Relaxed crystal structures

CsInS2 (C2/c), relaxed in HSE06:
{"group": "C2/c", "cell": {"a": 11.341, "b": 11.341, "c": 16.477, "beta": 99.9}, "sites": [["Cs", "8f", 0.4642, 0.1875, 0.1087], ["Cs", "8f", 0.2144, 0.0619, 0.6069], ["In", "8f", 0.3972, 0.189, 0.8344], ["In", "8f", 0.1447, 0.0637, 0.3349], ["S", "4e", 0, 0.9325, 0.25], ["S", "4e", 0, 0.4424, 0.25], ["S", "8f", 0.2069, 0.4368, 0.0764], ["S", "8f", 0.2551, 0.1876, 0.2505], ["S", "8f", 0.4565, 0.3127, 0.5734]]}

BeIn2S4 (I-4), relaxed in HSE06:
{"group": "I-4", "cell": {"a": 5.317, "c": 11.061}, "sites": [["Be", "2a", 0, 0, 0], ["In", "2b", 0, 0, 0.5], ["In", "2c", 0, 0.5, 0.25], ["S", "8g", 0.2365, 0.207, 0.1194]]}

MgIn2S4 (I-42m), relaxed in HSE06:
{"group": "I-42m", "cell": {"a": 5.582, "c": 11.503}, "sites": [["Mg", "2a", 0, 0, 0], ["In", "4d", 0, 0.5, 0.25], ["S", "8i", 0.2564, 0.2564, 0.1204]]}

InAlS3 (Cc), relaxed in HSE06:
{"group": "Cc", "cell": {"a": 11.864, "b": 6.833, "c": 7.258, "beta": 121.8}, "sites": [["Al", "4a", 0, 0.0656, 0], ["In", "4a", 0.3455, 0.1079, 0.0117], ["S", "4a", 0.127, 0.0615, 0.3732], ["S", "4a", 0.4776, 0.1085, 0.4126], ["S", "4a", 0.8093, 0.0848, 0.3332]]}

In5Al7S18 (P1), relaxed in HSE06:
{"group": "P1", "cell": {"a": 6.776, "b": 6.762, "c": 17.89, "alpha": 89.7, "beta": 89.71, "gamma": 120.16}, "sites": [["In", "1a", 0.6682, 0.0024, 0.1667], ["In", "1a", 0.6592, 0.6655, 0.3346], ["In", "1a", 0.9854, 0.6595, 0.5033], ["In", "1a", 0.3154, 0.986, 0.6715], ["In", "1a", 0.3117, 0.3136, 0.8391], ["Al", "1a", -0.0003, 0.6633, 0.8681], ["Al", "1a", -0.0095, 0.3257, 0.0017], ["Al", "1a", 0.3226, 0.008, 0.0329], ["Al", "1a", 0.314, 0.3348, 0.1938], ["Al", "1a", 0.9725, 0.3142, 0.364], ["Al", "1a", 0.6514, 0.972, 0.5322], ["Al", "1a", 0.6673, 0.652, 0.7008], ["S", "1a", 0.0045, 0.6793, 0.9954], ["S", "1a", 0.2927, 0.0006, 0.1596], ["S", "1a", 0.2803, 0.2978, 0.3215], ["S", "1a", 0.9803, 0.2826, 0.4911], ["S", "1a", 0.6868, 0.9803, 0.6594], ["S", "1a", 0.6929, 0.6848, 0.828], ["S", "1a", 0.0233, 0.6671, 0.3537], ["S", "1a", 0.3508, 0.0238, 0.5219], ["S", "1a", 0.3139, 0.3504, 0.6902], ["S", "1a", 0.9475, 0.31, 0.8633], ["S", "1a", 0.6448, 0.9928, 0.0177], ["S", "1a", 0.6676, 0.637, 0.1847], ["S", "1a", 0.0319, 0.3646, 0.1409], ["S", "1a", 0.6551, 0.0294, 0.3153], ["S", "1a", 0.6173, 0.6529, 0.4838], ["S", "1a", 0.9521, 0.6173, 0.6521], ["S", "1a", 0.3205, 0.9516, 0.8196], ["S", "1a", 0.3249, 0.3169, 0.9864]]}

Al2S3 (P61), no spin, relaxed in HSE06:
{"group": "P6_1", "cell": {"a": 6.524, "c": 17.962}, "sites": [["Al", "6a", -0.0063, 0.3257, 0.022], ["Al", "6a", 0.0178, 0.6556, 0.8603], ["S", "6a", 0.0251, 0.68, 0.9876], ["S", "6a", -0.0185, 0.6531, 0.3148], ["S", "6a", 0.0008, 0.3307, 0.15]]}

InAlS3 (P61), relaxed in HSE06:
{"group": "P6_1", "cell": {"a": 6.873, "c": 18.433}, "sites": [["Al", "6a", 0.004, 0.3145, 0.022], ["In", "6a", 0.0054, 0.6188, 0.8593], ["S", "6a", 0.0317, 0.6528, 0.9932], ["S", "6a", -0.0572, 0.6551, 0.2964], ["S", "6a", 0.0026, 0.317, 0.1461]]}
